Relaxed structures from a DFT study of interstitial H near the interface of SiO2 on the polar faces of 4H-SiC

They can include metastable forms and reference structures, such as a clean host or a free molecule. Learned potentials proposed many of the starting structures, and made any amorphous part.

A periodic cell (C91H9O63Si120, charge -1), relaxed in r2SCAN:
283
Lattice="11.0972 0 0 -0.4268 11.089 0 -0.8096 0.6209 25.9901" pbc="T T T"
C 4.055 4.634 0.497
C 4.927 1.634 0.641
C 3.167 7.625 0.619
C 7.958 1.04 0.728
C 0.968 5.3 0.719
C 6.153 6.861 0.69
C 8.271 9.027 0.69
C 10.847 0.11 0.756
C 1.882 2.381 0.752
C 10.01 3.051 0.779
C 7.03 3.889 0.768
C 9.18 6.066 0.807
C 0.18 8.288 0.794
C 5.3 9.816 0.775
C 2.314 10.56 0.75
Si 3.622 2.898 1.226
Si 2.751 5.852 1.161
Si 6.592 2.174 1.338
Si 5.733 5.128 1.283
Si 7.849 7.321 1.341
Si 4.874 8.084 1.323
Si 1.893 8.818 1.333
Si 7.03 10.32 1.261
Si 1.456 0.66 1.37
Si 0.602 3.578 1.375
Si 8.735 4.316 1.382
Si -0.229 6.584 1.426
Si 9.978 9.498 1.366
Si 4.03 11.042 1.353
Si 9.631 1.364 1.486
C 2.749 5.842 3.118
C 6.594 2.15 3.226
C 3.618 2.898 3.155
C 5.727 5.11 3.185
C 7.874 7.318 3.225
C 4.877 8.071 3.208
C 1.904 8.804 3.223
C 9.998 9.52 3.249
C 7.033 10.311 3.183
C 4.034 11.035 3.233
C 1.467 0.668 3.252
C 9.601 1.387 3.322
C 0.618 3.608 3.254
C 8.734 4.355 3.255
C -0.222 6.571 3.28
Si 5.309 3.386 3.836
Si 2.34 4.125 3.815
Si 7.437 5.594 3.847
Si 4.448 6.34 3.817
Si 1.496 7.071 3.845
Si 6.591 8.57 3.83
Si 6.17 0.428 3.854
Si 3.184 1.178 3.85
Si 0.209 1.895 3.914
Si 8.298 2.631 3.883
Si 10.444 4.843 3.885
Si 9.581 7.803 3.881
Si 3.606 9.306 3.858
Si 0.618 10.025 3.873
Si 8.726 10.75 3.891
C 6.171 0.417 5.747
C 5.314 3.38 5.736
C 2.344 4.125 5.727
C 7.443 5.595 5.738
C 4.455 6.343 5.721
C 1.495 7.073 5.74
C 6.592 8.565 5.729
C 3.185 1.173 5.753
C 0.202 1.897 5.788
C 8.298 2.631 5.763
C 10.444 4.849 5.763
C 9.586 7.807 5.763
C 3.609 9.303 5.752
C 0.623 10.029 5.767
C 8.726 10.754 5.772
Si 1.483 0.669 6.401
Si 9.58 1.395 6.384
Si 6.587 2.138 6.376
Si 3.615 2.893 6.384
Si 0.641 3.629 6.38
Si 8.729 4.361 6.37
Si 5.731 5.111 6.359
Si 2.764 5.844 6.38
Si -0.214 6.578 6.37
Si 7.867 7.327 6.361
Si 4.886 8.067 6.369
Si 1.909 8.798 6.387
Si 10.012 9.532 6.396
Si 7.017 10.278 6.393
Si 4.039 11.026 6.388
C 8.735 4.359 8.245
C 5.73 5.113 8.24
C -0.208 6.583 8.244
C 7.866 7.334 8.234
C 1.483 0.672 8.287
C 9.58 1.393 8.254
C 6.585 2.129 8.256
C 3.617 2.888 8.281
C 0.648 3.63 8.256
C 2.763 5.844 8.276
C 4.89 8.066 8.262
C 1.911 8.798 8.275
C 10.015 9.537 8.278
C 7.018 10.281 8.283
C 4.039 11.023 8.282
Si 6.997 3.86 8.841
Si 9.167 6.115 8.831
Si 7.878 0.92 8.92
Si 4.886 1.654 8.943
Si 1.914 2.404 8.927
Si 10.043 3.108 8.855
Si 4.038 4.611 8.921
Si 1.058 5.348 8.915
Si 6.168 6.834 8.891
Si 3.193 7.568 8.921
Si 0.202 8.303 8.904
Si 8.301 9.048 8.906
Si 5.313 9.786 8.926
Si 2.336 10.525 8.918
Si -0.66 11.269 8.911
C 10.056 3.097 10.713
C 6.99 3.852 10.688
C 9.168 6.121 10.677
C 7.883 0.925 10.825
C 1.913 2.413 10.83
C 4.044 4.613 10.825
C 1.059 5.345 10.823
C 6.172 6.833 10.784
C 3.2 7.57 10.823
C 0.2 8.297 10.79
C 8.302 9.047 10.796
C 5.315 9.786 10.827
C 2.332 10.527 10.801
C -0.663 11.278 10.799
C 4.885 1.654 10.866
Si 8.737 4.356 11.114
Si 1.478 0.678 11.416
Si 5.778 5.097 11.399
Si -0.251 6.563 11.409
Si 7.888 7.302 11.398
Si 1.903 8.802 11.427
Si 10.02 9.546 11.405
Si 9.591 1.427 11.465
Si 6.611 2.166 11.462
Si 3.607 2.905 11.51
Si 0.609 3.624 11.467
Si 2.773 5.848 11.469
Si 4.91 8.062 11.478
Si 7.027 10.281 11.453
Si 4.027 11.001 11.489
C 8.745 4.338 12.836
C 1.484 0.682 13.267
C 5.823 5.086 13.272
C -0.276 6.536 13.306
C 7.909 7.272 13.288
C 1.886 8.799 13.295
C 10.026 9.562 13.268
C 7.031 10.28 13.332
C 9.589 1.454 13.437
C 6.625 2.179 13.381
C 0.571 3.627 13.416
C 2.793 5.864 13.372
C 4.931 8.054 13.416
C 4.024 10.984 13.398
C 3.589 2.928 13.465
Si 7.642 5.44 13.81
Si 8.355 2.878 13.9
Si 10.2 4.794 13.866
Si 1.43 7.079 13.913
Si 9.603 7.819 13.857
Si 0.629 10.049 13.893
Si 8.735 10.777 13.948
Si 6.177 0.429 13.996
Si 3.173 1.152 13.97
Si 0.231 1.873 14.005
Si 5.359 3.416 13.971
Si 4.569 6.298 13.956
Si 6.674 8.532 13.98
Si 3.568 9.22 14.043
Si 2.25 4.203 14.06
C 8.723 4.41 15.161
H 1.267 7.156 15.36
O 9.546 7.949 15.48
O 0.692 10.22 15.535
O 6.082 0.419 15.578
O 2.958 1.056 15.596
O 5.533 3.639 15.585
O 4.816 6.144 15.58
O 7.008 8.559 15.606
O 3.33 8.915 15.64
O 8.766 10.513 15.572
O 0.429 1.656 15.66
O 1.976 4.508 15.668
Si 1.543 0.554 16.233
H 8.7 4.444 16.247
Si 8.499 9.013 16.159
Si 5.183 4.878 16.562
H 10.325 1.678 17.126
Si 2.395 5.156 17.112
O 2.493 6.768 17.106
Si 3.138 8.273 17.135
Si 5.985 0.611 17.221
O 7.392 1.631 17.285
O 3.854 4.549 17.416
H 4.265 10.87 17.388
O 5.045 1.945 17.74
O 6.237 5.232 17.727
O 8.826 8.904 17.709
O 4.609 8.214 17.78
O 1.226 11.504 17.828
O 6.395 10.373 17.932
O 9.968 1.52 18.008
O 2.096 9.088 18.072
Si 8.488 2.075 18.34
O 1.482 4.611 18.335
O 8.612 3.72 18.5
Si 5.684 9.098 18.619
O 8.967 6.419 18.657
Si 8.428 7.929 18.931
Si 1.512 10.327 18.935
O 6.821 8.011 19.058
Si 4.56 2.372 19.186
O 2.953 2.599 19.309
Si 5.84 5.154 19.345
Si 8.662 5.025 19.449
Si 1.861 3.713 19.651
O 5.276 3.701 19.741
H 4.879 6.183 19.729
O 0.098 10.023 19.659
O 8.091 1.464 19.799
O 4.927 9.579 19.965
O 4.996 1.195 20.213
O 0.517 2.992 20.195
O 7.232 5.284 20.165
O 2.54 10.668 20.156
O 9.12 8.514 20.263
O 9.765 4.822 20.615
Si 4.105 10.797 20.602
Si -0.997 9.68 20.791
O 2.402 4.673 20.878
Si 8.653 1.151 21.257
Si -0.539 3.581 21.278
O 9.215 10.948 21.269
O 9.539 2.43 21.741
O 1.037 6.716 21.759
O -0.233 9.055 22.089
O 7.366 0.935 22.245
Si 1.618 5.254 22.168
O 4.519 10.714 22.18
O 0.372 4.231 22.488
Si 0.183 7.66 22.753
Si 5.617 11.527 23.051
O 9.956 6.815 23.205
O 2.503 5.507 23.511
O 5.222 1.564 23.85
O 8.823 4.467 24.099
O 1.131 7.926 24.053
O 4.102 3.701 24.221
O 9.779 2.044 24.326
O 5.066 5.989 24.304
O 3.932 8.185 24.263
O 6.678 8.236 24.276
O 2.39 10.121 24.332
O 8.695 10.387 24.328
O 6.134 10.634 24.293
O -0.006 11.232 24.332
O 2.612 1.589 24.366
Si 9.588 5.882 24.461
Si 3.662 5.177 24.593
Si 4.07 2.205 24.744
Si 5.315 7.511 24.81
Si 2.436 8.564 24.758
Si 7.304 9.673 24.822
Si 1.495 11.32 24.896
Si 9.628 11.63 24.879
Si 8.798 3.127 25.039
O 7.45 2.138 25.32
O -0.098 5.66 25.28
O 8.551 6.769 25.352
H 0.991 3.014 25.647
H 6.251 4.497 25.663
H -0.648 8.861 25.689
H 4.461 10.449 25.673

A periodic cell (C91H9O63Si120, charge -1), relaxed in r2SCAN:
283
Lattice="11.0972 0 0 -0.4268 11.089 0 -0.8096 0.6209 25.9901" pbc="T T T"
C 4.051 4.63 0.499
C 4.922 1.63 0.637
C 3.157 7.623 0.616
C 7.951 1.041 0.731
C 0.963 5.299 0.722
C 6.144 6.86 0.692
C 8.254 9.034 0.674
C 10.839 0.113 0.754
C 1.875 2.381 0.756
C 10.003 3.051 0.78
C 7.023 3.888 0.773
C 9.174 6.067 0.806
C 0.17 8.289 0.794
C 5.294 9.815 0.772
C 2.305 10.559 0.752
Si 3.619 2.893 1.223
Si 2.746 5.851 1.16
Si 6.583 2.172 1.337
Si 5.727 5.128 1.285
Si 7.841 7.326 1.33
Si 4.865 8.084 1.318
Si 1.885 8.818 1.331
Si 7.022 10.321 1.259
Si 4.023 11.042 1.349
Si 1.448 0.659 1.37
Si 0.595 3.578 1.376
Si 8.728 4.317 1.382
Si -0.235 6.585 1.426
Si 9.964 9.5 1.357
Si 9.623 1.364 1.487
C 2.744 5.842 3.122
C 6.587 2.15 3.23
C 3.613 2.896 3.159
C 5.721 5.11 3.19
C 7.868 7.32 3.222
C 4.87 8.072 3.209
C 1.897 8.804 3.225
C 9.99 9.52 3.247
C 7.026 10.312 3.186
C 4.027 11.034 3.235
C 1.46 0.667 3.255
C 9.595 1.387 3.326
C 0.612 3.608 3.259
C 8.729 4.356 3.258
C -0.228 6.571 3.283
Si 5.303 3.386 3.837
Si 2.335 4.124 3.816
Si 7.431 5.596 3.847
Si 4.442 6.341 3.818
Si 1.491 7.071 3.846
Si 6.584 8.571 3.828
Si 6.163 0.428 3.855
Si 3.178 1.177 3.851
Si 0.203 1.894 3.916
Si 8.291 2.632 3.885
Si 10.439 4.844 3.887
Si 9.574 7.804 3.88
Si 3.599 9.306 3.858
Si 0.61 10.025 3.872
Si 8.719 10.75 3.892
C 5.309 3.381 5.743
C 2.34 4.125 5.733
C 7.438 5.597 5.743
C 4.45 6.343 5.727
C 1.49 7.073 5.746
C 6.586 8.566 5.733
C 6.166 0.417 5.752
C 3.18 1.172 5.758
C 0.197 1.897 5.793
C 8.293 2.632 5.769
C 10.439 4.85 5.768
C 9.581 7.808 5.767
C 3.603 9.304 5.757
C 0.617 10.029 5.771
C 8.72 10.755 5.777
Si 1.478 0.668 6.404
Si 9.575 1.396 6.388
Si 6.582 2.138 6.379
Si 3.61 2.893 6.388
Si 0.637 3.629 6.383
Si 8.724 4.362 6.373
Si 5.726 5.112 6.362
Si 2.76 5.845 6.383
Si -0.22 6.579 6.372
Si 7.861 7.328 6.363
Si 4.881 8.068 6.372
Si 1.904 8.799 6.39
Si 10.007 9.532 6.399
Si 7.011 10.278 6.396
Si 4.033 11.026 6.392
C 5.726 5.114 8.248
C 7.861 7.335 8.241
C 1.479 0.672 8.296
C 9.577 1.394 8.262
C 6.581 2.129 8.264
C 3.613 2.888 8.289
C 0.644 3.63 8.263
C 8.73 4.36 8.252
C 2.759 5.844 8.284
C -0.213 6.584 8.251
C 4.886 8.067 8.269
C 1.907 8.8 8.283
C 10.011 9.538 8.286
C 7.014 10.282 8.29
C 4.034 11.023 8.291
Si 6.993 3.86 8.847
Si 9.162 6.117 8.835
Si 7.875 0.92 8.925
Si 4.883 1.654 8.949
Si 1.91 2.403 8.934
Si 10.039 3.109 8.86
Si 4.033 4.611 8.927
Si 1.053 5.349 8.92
Si 6.163 6.835 8.897
Si 3.189 7.569 8.926
Si 0.198 8.304 8.91
Si 8.296 9.049 8.912
Si 5.309 9.787 8.932
Si 2.332 10.525 8.926
Si -0.663 11.269 8.917
C 10.054 3.099 10.721
C 6.987 3.851 10.698
C 9.164 6.123 10.684
C 7.882 0.926 10.837
C 1.91 2.412 10.841
C 4.04 4.612 10.834
C 1.054 5.345 10.831
C 6.167 6.835 10.795
C 3.196 7.571 10.834
C 0.197 8.299 10.8
C 8.298 9.05 10.807
C 5.312 9.788 10.838
C 2.331 10.527 10.815
C -0.664 11.279 10.809
C 4.883 1.653 10.88
Si 8.734 4.357 11.119
Si 1.476 0.678 11.43
Si 5.773 5.097 11.405
Si -0.255 6.564 11.413
Si 7.883 7.303 11.405
Si 1.9 8.803 11.44
Si 10.018 9.547 11.412
Si 9.592 1.43 11.472
Si 6.609 2.166 11.471
Si 3.603 2.904 11.519
Si 0.607 3.624 11.476
Si 2.768 5.847 11.474
Si 4.904 8.065 11.487
Si 7.023 10.284 11.461
Si 4.025 11.001 11.503
C 8.743 4.34 12.842
C 1.484 0.68 13.285
C 5.82 5.085 13.28
C -0.281 6.537 13.311
C 7.904 7.275 13.298
C 1.883 8.8 13.313
C 10.023 9.563 13.278
C 7.025 10.286 13.348
C 6.625 2.178 13.402
C 0.57 3.627 13.43
C 2.789 5.863 13.379
C 4.924 8.061 13.431
C 4.025 10.983 13.423
C 9.593 1.458 13.45
C 3.587 2.923 13.481
Si 7.64 5.442 13.817
Si 8.36 2.883 13.907
Si 10.199 4.796 13.872
Si 1.424 7.077 13.92
Si 9.6 7.82 13.864
Si 0.624 10.05 13.913
Si 8.736 10.782 13.949
Si 6.173 0.431 14.006
Si 3.17 1.148 13.995
Si 0.238 1.872 14.029
Si 5.354 3.418 13.982
Si 4.564 6.303 13.951
Si 6.671 8.533 13.992
Si 2.251 4.2 14.068
Si 3.557 9.22 14.074
C 8.723 4.415 15.167
H 1.256 7.147 15.365
O 9.548 7.951 15.49
O 6.06 0.433 15.617
O 2.972 1.022 15.623
O 5.526 3.635 15.604
O 4.822 6.166 15.573
O 7.011 8.575 15.618
O 0.679 10.215 15.555
O 8.754 10.529 15.576
O 0.457 1.653 15.685
O 1.991 4.486 15.679
O 3.314 8.955 15.684
Si 8.51 9.022 16.159
Si 1.557 0.53 16.281
H 8.701 4.455 16.253
Si 5.197 4.911 16.55
H 10.484 1.778 17.15
Si 2.405 5.147 17.118
O 2.473 6.755 17.085
Si 6.29 0.771 17.184
O 7.591 1.744 17.236
Si 3.057 8.278 17.17
O 3.882 4.572 17.417
O 6.29 5.262 17.674
O 8.834 8.979 17.711
O 5.058 1.659 17.752
O 4.507 8.253 17.851
O 6.16 10.432 17.907
O 1.259 11.476 17.872
O 10.11 1.585 18.02
O 1.974 9.039 18.093
O 1.494 4.607 18.341
Si 8.659 2.164 18.374
O 8.728 3.792 18.497
O 9.01 6.487 18.675
Si 5.595 9.103 18.7
H 3.902 10.695 18.806
O 6.801 8.013 18.887
Si 8.404 7.982 18.913
Si 1.475 10.287 19.021
Si 4.589 2.268 19.188
O 3.001 2.625 19.221
Si 5.897 5.106 19.288
O 5.433 3.591 19.541
Si 8.731 5.093 19.466
Si 1.892 3.699 19.647
O -0.021 10.022 19.61
H 4.886 6.065 19.718
O 8.152 1.48 19.751
O 7.269 5.283 20.135
O 0.543 2.986 20.2
O 5.119 9.429 20.198
O 4.92 1.226 20.346
O 8.989 8.579 20.286
O 2.361 10.5 20.379
Si 4.045 10.707 20.39
O 9.824 4.861 20.628
Si 10.043 9.695 20.798
O 2.435 4.647 20.882
Si 8.624 1.17 21.264
Si -0.515 3.585 21.284
O 9.201 10.982 21.309
O 9.512 2.469 21.716
O 1.046 6.696 21.75
O -0.27 9.025 22.058
O 4.428 10.698 22.092
O 7.307 0.954 22.186
Si 1.641 5.243 22.168
O 0.402 4.212 22.496
Si 0.183 7.648 22.734
Si 5.522 11.479 22.945
O 9.964 6.793 23.197
O 2.518 5.503 23.511
O 5.197 1.523 23.832
O 1.126 7.931 24.034
O 8.821 4.464 24.1
O 4.115 3.692 24.225
O 6.108 10.611 24.203
O 9.768 2.043 24.317
O 5.074 5.981 24.311
O 3.923 8.17 24.266
O 6.68 8.22 24.287
O 2.389 10.124 24.345
O 8.679 10.393 24.325
O -0.017 11.223 24.333
O 2.588 1.601 24.377
Si 9.592 5.877 24.462
Si 3.672 5.167 24.596
Si 4.068 2.186 24.727
Si 2.43 8.564 24.747
Si 5.311 7.508 24.808
Si 7.271 9.688 24.79
Si 1.486 11.322 24.892
Si 9.616 11.628 24.873
Si 8.788 3.122 25.038
O 7.441 2.135 25.324
O -0.094 5.655 25.283
O 8.559 6.766 25.352
H 0.985 3.012 25.651
H 6.244 4.497 25.668
H -0.656 8.859 25.689
H 4.463 10.454 25.667

A periodic cell (C91H9O63Si120, net moment 1 μB), relaxed in r2SCAN:
283
Lattice="11.0972 0 0 -0.4268 11.089 0 -0.8096 0.6209 25.9901" pbc="T T T"
C 4.061 4.638 0.501
C 3.171 7.631 0.624
C 7.961 1.048 0.739
C 4.933 1.637 0.651
C 0.976 5.305 0.731
C 6.161 6.866 0.701
C 8.28 9.031 0.707
C 10.852 0.115 0.763
C 1.889 2.387 0.76
C 10.015 3.058 0.782
C 7.034 3.895 0.777
C 9.186 6.07 0.811
C 0.186 8.293 0.802
C 5.304 9.82 0.786
C 2.318 10.566 0.758
Si 3.628 2.902 1.241
Si 2.758 5.858 1.175
Si 5.738 5.132 1.301
Si 4.879 8.089 1.339
Si 1.896 8.823 1.344
Si 7.035 10.325 1.278
Si 1.46 0.667 1.385
Si 6.595 2.182 1.354
Si 0.607 3.581 1.389
Si 8.738 4.322 1.39
Si -0.224 6.59 1.438
Si 7.857 7.324 1.358
Si 9.986 9.503 1.385
Si 4.034 11.047 1.368
Si 9.636 1.37 1.499
C 2.752 5.847 3.127
C 6.593 2.155 3.238
C 3.618 2.903 3.167
C 5.727 5.115 3.198
C 7.876 7.322 3.238
C 4.877 8.076 3.219
C 1.905 8.808 3.232
C 7.034 10.314 3.195
C 4.034 11.041 3.244
C 1.469 0.671 3.263
C 9.601 1.393 3.332
C 0.617 3.613 3.264
C 8.735 4.36 3.263
C -0.223 6.577 3.29
C 10 9.526 3.264
Si 5.309 3.39 3.845
Si 2.338 4.13 3.827
Si 4.448 6.345 3.827
Si 6.59 8.574 3.841
Si 6.172 0.432 3.866
Si 3.183 1.182 3.861
Si 0.209 1.899 3.922
Si 8.297 2.635 3.895
Si 10.445 4.848 3.895
Si 7.437 5.598 3.859
Si 1.496 7.074 3.855
Si 9.581 7.808 3.892
Si 3.607 9.31 3.869
Si 0.619 10.03 3.884
Si 8.724 10.757 3.903
C 5.31 3.382 5.749
C 2.34 4.127 5.739
C 4.451 6.344 5.734
C 6.588 8.567 5.742
C 6.167 0.419 5.76
C 3.182 1.174 5.766
C 0.198 1.899 5.799
C 8.295 2.634 5.775
C 10.44 4.852 5.775
C 7.439 5.598 5.751
C 1.49 7.075 5.752
C 9.582 7.809 5.776
C 3.605 9.304 5.764
C 0.619 10.031 5.78
C 8.722 10.757 5.785
Si 1.479 0.672 6.41
Si 9.576 1.399 6.395
Si 6.584 2.141 6.385
Si 3.61 2.896 6.392
Si 0.637 3.632 6.389
Si 8.724 4.364 6.378
Si 5.728 5.114 6.368
Si 2.758 5.847 6.387
Si -0.219 6.58 6.38
Si 7.862 7.33 6.372
Si 4.882 8.069 6.378
Si 1.905 8.8 6.395
Si 10.007 9.535 6.405
Si 7.012 10.281 6.402
Si 4.035 11.027 6.395
C 1.476 0.677 8.302
C 9.574 1.4 8.272
C 6.579 2.135 8.272
C 3.61 2.894 8.295
C 0.64 3.635 8.271
C 8.727 4.365 8.259
C 5.725 5.119 8.255
C 2.756 5.85 8.289
C -0.217 6.59 8.259
C 7.86 7.339 8.252
C 4.884 8.071 8.278
C 1.904 8.804 8.29
C 10.008 9.543 8.293
C 7.012 10.287 8.298
C 4.031 11.027 8.296
Si 9.158 6.119 8.844
Si 7.871 0.926 8.928
Si 4.879 1.659 8.947
Si 1.907 2.408 8.934
Si 10.032 3.118 8.866
Si 6.991 3.867 8.854
Si 4.031 4.618 8.927
Si 1.049 5.355 8.92
Si 6.162 6.839 8.902
Si 3.185 7.574 8.926
Si 0.194 8.311 8.913
Si 8.294 9.055 8.916
Si 5.306 9.792 8.93
Si 2.328 10.531 8.926
Si -0.667 11.273 8.92
C 10.041 3.111 10.731
C 6.983 3.862 10.71
C 9.156 6.127 10.697
C 7.874 0.935 10.845
C 1.904 2.419 10.845
C 4.033 4.623 10.836
C 1.046 5.355 10.834
C 6.163 6.84 10.804
C 3.187 7.581 10.839
C 0.19 8.308 10.806
C 8.292 9.059 10.815
C 5.306 9.795 10.842
C 2.322 10.536 10.822
C -0.67 11.283 10.817
C 4.877 1.659 10.876
Si 8.726 4.367 11.14
Si 1.467 0.686 11.426
Si 5.767 5.1 11.412
Si -0.268 6.574 11.415
Si 7.882 7.31 11.41
Si 1.889 8.811 11.431
Si 10.01 9.552 11.414
Si 9.587 1.44 11.468
Si 6.599 2.181 11.468
Si 3.601 2.913 11.503
Si 0.594 3.631 11.467
Si 2.759 5.854 11.463
Si 4.899 8.068 11.475
Si 7.018 10.292 11.456
Si 4.018 11.011 11.483
C 8.729 4.349 12.87
C 1.475 0.682 13.306
C 5.806 5.09 13.3
C -0.293 6.546 13.318
C 7.895 7.283 13.31
C 1.871 8.805 13.319
C 10.011 9.572 13.297
C 6.61 2.187 13.405
C 0.557 3.639 13.421
C 2.774 5.869 13.378
C 4.913 8.062 13.428
C 7.015 10.29 13.355
C 4.017 10.991 13.417
C 9.577 1.463 13.452
C 3.574 2.932 13.475
Si 7.625 5.454 13.846
Si 8.346 2.884 13.931
Si 10.191 4.809 13.893
Si 4.544 6.305 13.942
Si 1.408 7.077 13.912
Si 9.589 7.823 13.863
Si 0.609 10.045 13.906
Si 6.166 0.442 13.977
Si 3.171 1.165 13.96
Si 0.211 1.897 13.976
Si 5.339 3.421 13.97
Si 2.237 4.204 14.043
Si 6.656 8.534 13.983
Si 3.556 9.227 14.03
Si 8.722 10.792 13.955
C 8.716 4.417 15.196
H 1.251 7.156 15.361
O 9.535 7.959 15.504
O 6.024 0.448 15.602
O 2.973 1.057 15.625
O 5.469 3.616 15.621
O 4.749 6.167 15.589
O 6.974 8.577 15.627
O 0.671 10.222 15.596
O 8.731 10.531 15.597
O 0.42 1.692 15.679
O 1.988 4.478 15.674
O 3.325 8.966 15.665
Si 8.476 9.013 16.147
Si 1.527 0.584 16.151
H 8.7 4.462 16.283
Si 5.154 4.907 16.536
H 10.306 1.717 17.025
Si 2.374 5.148 17.094
O 2.412 6.765 17.13
Si 3.07 8.246 17.092
Si 6.202 0.754 17.154
O 7.411 1.8 17.351
O 3.845 4.577 17.444
O 6.236 5.248 17.691
O 8.735 8.951 17.724
O 4.857 1.448 17.784
O 4.499 8.196 17.825
O 1.727 0.505 17.888
O 10.001 1.523 17.925
O 6.063 10.416 17.88
O 2.046 9.143 18.018
H 2.077 1.365 18.313
O 1.456 4.599 18.32
Si 8.593 2.138 18.398
O 8.715 3.753 18.563
Si 5.559 9.081 18.647
O 8.893 6.463 18.73
Si 8.357 7.978 18.95
Si 1.469 10.229 19.023
O 2.843 2.502 19.148
O 6.745 8.071 19.066
Si 4.485 2.218 19.156
Si 5.816 5.06 19.281
O 5.299 3.536 19.49
Si 8.654 5.059 19.519
Si 1.813 3.712 19.631
O 0.008 10.024 19.615
H 4.812 6.012 19.74
O 8.162 1.41 19.78
O 4.83 9.59 19.985
O 0.463 3.002 20.166
O 7.171 5.18 20.16
O 2.466 10.617 20.228
O 4.832 1.194 20.342
O 9.02 8.574 20.287
O 9.754 4.873 20.684
Si 4.039 10.763 20.725
Si 10.062 9.668 20.833
O 2.44 4.583 20.859
Si 8.655 1.146 21.294
Si -0.554 3.602 21.309
O 9.253 10.972 21.329
O 9.501 2.461 21.73
O 1.065 6.657 21.728
O -0.189 8.994 22.028
O 7.328 0.914 22.203
Si 1.667 5.212 22.171
O 4.52 10.656 22.254
O 0.42 4.186 22.481
Si 0.223 7.608 22.747
Si 5.622 11.52 23.104
O 9.986 6.789 23.194
O 2.551 5.483 23.487
O 5.212 1.571 23.835
O 1.181 7.902 24.014
O 8.853 4.462 24.09
O 4.128 3.702 24.226
O 9.76 2.033 24.314
O 5.079 6.002 24.303
O 3.949 8.201 24.267
O 6.683 8.253 24.277
O 2.376 10.12 24.324
O 8.712 10.38 24.328
O 6.169 10.655 24.327
O 0 11.247 24.328
O 2.623 1.589 24.362
Si 9.6 5.882 24.478
Si 3.69 5.175 24.617
Si 4.073 2.21 24.768
Si 5.327 7.52 24.829
Si 2.453 8.569 24.771
Si 7.328 9.668 24.853
Si 1.498 11.326 24.911
Si 9.634 11.631 24.897
Si 8.8 3.128 25.052
O 7.444 2.15 25.323
O -0.081 5.68 25.284
O 8.554 6.771 25.348
H 0.997 3.02 25.655
H 6.257 4.502 25.673
H -0.648 8.868 25.697
H 4.459 10.452 25.684
